Relaxed point defects in Zr6CN (P-31c)

Each is one defect in a periodic cell, named by the atoms that it adds and removes. Nearby atoms may have rearranged, and its site needn't be the most stable one. Unless it was free, the lattice is the bulk crystal's, which may come from another functional.

Co in place of one Zr atom (C6CoN6Zr35), relaxed in LDA:
48
Lattice="-8.4086 -4.8547 0 8.4086 -4.8547 0 16.8172 0 10.4036" pbc="T T T"
N -2.787 -4.895 0.024
N -0.018 -9.56 0.096
Zr 1.844 -6.418 1.235
Zr -0.93 -4.956 1.25
Zr 4.791 -8.095 1.293
Co -0.564 -8.028 1.275
Zr 7.467 -6.295 1.324
Zr 4.623 -4.858 1.284
Zr 10.22 -4.899 1.328
Zr 1.903 -3.24 1.263
Zr 4.641 -1.609 1.304
C -0.046 -6.624 2.501
C 5.623 -6.429 2.595
C 2.784 -1.633 2.591
Zr 0.97 -5.066 3.848
Zr 6.475 -8.109 3.897
Zr 9.362 -6.459 3.944
Zr 3.78 -6.422 3.906
Zr 6.587 -4.887 3.916
Zr 12.186 -4.931 3.908
Zr 3.631 -3.263 3.91
Zr 9.264 -3.323 3.865
Zr 6.553 -1.618 3.862
N 2.784 -4.889 5.182
N 8.407 -4.881 5.217
N 14.03 -4.878 5.167
Zr 10.21 -8.187 6.457
Zr 7.488 -6.451 6.503
Zr 13.164 -6.474 6.462
Zr 4.62 -4.788 6.493
Zr 10.227 -4.796 6.503
Zr 15.829 -4.782 6.477
Zr 7.448 -3.299 6.493
Zr 13.03 -3.336 6.481
Zr 10.339 -1.632 6.48
C 14.009 -8.086 7.807
C 11.204 -3.233 7.827
C 16.794 -3.194 7.808
Zr 12.151 -8.126 9.101
Zr 14.879 -6.467 9.115
Zr 9.217 -6.411 9.15
Zr 17.809 -4.756 9.092
Zr 14.984 -3.296 9.149
Zr 12.086 -1.611 9.129
Zr 12.172 -4.785 9.155
Zr 9.354 -3.25 9.166
Zr 14.982 -9.527 9.258
N 19.628 -4.837 10.401

Co in place of one C atom (C5CoN6Zr36), relaxed in LDA:
48
Lattice="-8.4086 -4.8547 0 8.4086 -4.8547 0 16.8172 0 10.4036" pbc="T T T"
Zr 1.995 -6.515 1.185
Zr -0.961 -4.724 1.185
Zr 7.374 -3.325 1.185
Zr 4.727 -8.062 1.273
Zr 7.421 -6.439 1.273
Zr 4.669 -4.918 1.273
Zr 10.193 -4.928 1.316
Zr 1.974 -3.272 1.316
Zr 4.65 -1.509 1.316
Co 0 -6.473 2.601
C 5.606 -6.473 2.607
C 2.803 -1.618 2.595
Zr 6.434 -8.127 3.886
Zr 3.759 -6.363 3.886
Zr 9.396 -6.439 3.929
Zr 6.624 -4.928 3.886
Zr 12.149 -4.918 3.929
Zr 3.681 -3.208 3.929
Zr 0.961 -4.724 4.017
Zr 9.443 -3.325 4.017
Zr 6.413 -1.661 4.017
N 8.41 -4.877 5.206
N 2.822 -4.842 5.206
N 13.994 -4.845 5.206
Zr 10.264 -8.163 6.527
Zr 7.552 -6.491 6.46
Zr 13.149 -6.448 6.527
Zr 4.648 -4.778 6.46
Zr 10.221 -4.807 6.527
Zr 15.836 -4.793 6.484
Zr 7.445 -3.308 6.484
Zr 13.025 -3.295 6.46
Zr 10.354 -1.608 6.484
C 14.02 -8.088 7.803
C 11.206 -3.233 7.803
C 16.817 -3.243 7.803
Zr 12.201 -8.15 9.145
Zr 9.265 -6.491 9.145
Zr 14.872 -6.463 9.121
Zr 6.596 -4.807 9.079
Zr 12.169 -4.778 9.145
Zr 17.799 -4.793 9.121
Zr 9.373 -3.308 9.121
Zr 14.962 -3.309 9.079
Zr 12.077 -1.594 9.079
N 13.996 -4.842 10.4
N 19.641 -4.845 10.4
N 16.815 -0.023 10.4

Co in place of one N atom (C6CoN5Zr36), relaxed in LDA:
48
Lattice="-8.4086 -4.8547 0 8.4086 -4.8547 0 16.8172 0 10.4036" pbc="T T T"
N 2.803 -4.855 0.013
Co 0 0 0
Zr 4.768 -8.107 1.284
Zr 1.814 -6.399 1.273
Zr -0.997 -4.93 1.284
Zr 4.635 -4.939 1.273
Zr 1.96 -3.226 1.273
Zr 4.637 -1.527 1.284
Zr 7.463 -6.602 1.413
Zr 10.394 -4.8 1.413
Zr 7.368 -3.162 1.413
C 0.009 -6.46 2.618
C 5.59 -6.472 2.618
C 2.81 -1.632 2.618
Zr 6.461 -8.104 3.949
Zr 3.745 -6.432 3.889
Zr 9.399 -6.392 3.938
Zr 0.966 -4.882 3.889
Zr 6.582 -4.944 3.938
Zr 12.197 -4.917 3.949
Zr 3.698 -3.25 3.889
Zr 9.245 -3.228 3.938
Zr 6.569 -1.543 3.949
N 2.803 -4.855 5.152
N 8.409 -4.855 5.202
N 14.014 -4.855 5.252
Zr 10.249 -8.166 6.455
Zr 7.572 -6.481 6.466
Zr 13.119 -6.459 6.515
Zr 4.62 -4.792 6.455
Zr 10.235 -4.766 6.466
Zr 15.852 -4.828 6.515
Zr 7.418 -3.317 6.466
Zr 13.072 -3.277 6.515
Zr 10.357 -1.605 6.455
C 14.007 -8.077 7.785
C 11.227 -3.238 7.785
C 16.808 -3.25 7.785
Zr 9.449 -6.547 8.991
Zr 6.423 -4.91 8.991
Zr 9.354 -3.107 8.991
Zr 12.18 -8.183 9.12
Zr 14.858 -6.483 9.13
Zr 12.182 -4.771 9.13
Zr 17.814 -4.779 9.12
Zr 15.003 -3.31 9.13
Zr 12.049 -1.602 9.12
N 14.014 -4.855 10.391
